Relaxed structures: In0.5Ga0.5Sb/InAs on In0.25Al0.75Sb(001)

Each layer is strained to the substrate's lattice, and an alloy is one quasirandom cell.

Bulk InAs, strained in its (001) plane (InAs), relaxed in r2SCAN+rVV10:
{"group": "I-4m2", "cell": {"a": 4.423, "c": 5.889}, "sites": [["As", "2d", 0, 0.5, 0.75], ["In", "2a", 0, 0, 0]]}

A superlattice of the two layers (24 As, 12 Ga, 36 In and 24 Sb atoms), relaxed in r2SCAN:
96
Lattice="8.8459 0 0 0 8.8459 0 0 0 36.8145" pbc="T T T"
Ga 8.826 4.443 0.737
Ga 4.44 4.44 0.753
Ga 4.445 8.827 0.757
In 8.828 8.836 0.792
Sb 2.208 4.427 2.192
Sb 2.327 0.003 2.314
Sb 6.634 4.494 2.27
Sb 6.522 8.767 2.39
In 2.26 2.258 3.947
In 2.25 6.595 3.947
Ga 6.59 6.591 3.897
In 6.595 2.248 3.954
Sb 8.729 6.631 5.451
Sb 0.006 2.206 5.585
Sb 4.536 6.53 5.575
Sb 4.426 2.317 5.709
Ga 4.466 4.467 7.232
In 8.809 4.463 7.216
In 4.462 8.806 7.226
In 8.801 8.797 7.222
Sb 2.312 4.53 8.76
Sb 6.538 4.427 8.874
Sb 2.208 8.737 8.872
Sb 6.631 0.003 8.987
In 2.247 2.247 10.401
Ga 6.596 2.251 10.421
Ga 2.25 6.595 10.407
Ga 6.603 6.602 10.413
Sb 0.002 6.528 11.843
Sb 8.746 2.324 11.946
Sb 4.428 6.629 11.959
Sb 4.521 2.212 12.061
Ga 4.455 4.455 13.509
Ga 8.807 4.463 13.495
Ga 4.463 8.809 13.509
In 8.812 8.814 13.467
Sb 2.204 4.428 14.933
Sb 2.298 0.001 15.008
Sb 6.634 4.528 15.054
Sb 6.555 8.74 15.128
In 2.23 2.237 16.671
In 6.618 2.231 16.679
In 2.223 6.615 16.675
Ga 6.613 6.613 16.701
Sb 0.003 2.21 18.344
Sb 4.505 6.61 18.295
Sb 8.756 6.633 18.258
Sb 4.421 2.233 18.383
In 8.829 4.445 20.01
In 4.436 8.82 20.015
In 8.83 8.821 20.01
In 4.435 4.447 20.062
As 2.197 4.443 21.495
As 6.645 4.427 21.527
As 2.208 8.823 21.479
As 6.635 8.84 21.512
In 2.207 2.206 22.95
In 6.637 2.207 22.986
In 2.206 6.637 22.991
In 6.638 6.638 22.998
As 0.008 2.209 24.446
As 4.413 2.21 24.439
As 0.001 6.636 24.466
As 4.42 6.634 24.457
In 0.002 0.004 25.928
In 4.42 0.003 25.924
In 0.002 4.418 25.928
In 4.42 4.418 25.925
As 2.211 0.001 27.397
As 6.635 0.002 27.394
As 2.212 4.421 27.403
As 6.634 4.42 27.399
In 2.21 2.207 28.872
In 6.636 2.207 28.873
In 2.21 6.637 28.871
In 6.636 6.637 28.872
As 0.001 2.208 30.349
As 4.422 2.2 30.338
As 4.421 6.644 30.342
As 0.002 6.637 30.352
In 0.004 0.002 31.832
In 4.42 0.002 31.832
In 0.005 4.42 31.821
In 4.42 4.42 31.79
As 2.211 0.01 33.321
As 6.636 0.003 33.304
As 2.229 4.414 33.281
As 6.619 4.42 33.263
In 6.618 6.617 34.746
In 2.231 2.23 34.797
In 6.617 2.23 34.758
In 2.23 6.618 34.756
As 8.827 2.308 36.232
As 8.842 6.546 36.198
As 4.446 2.211 36.299
As 4.429 6.635 36.263
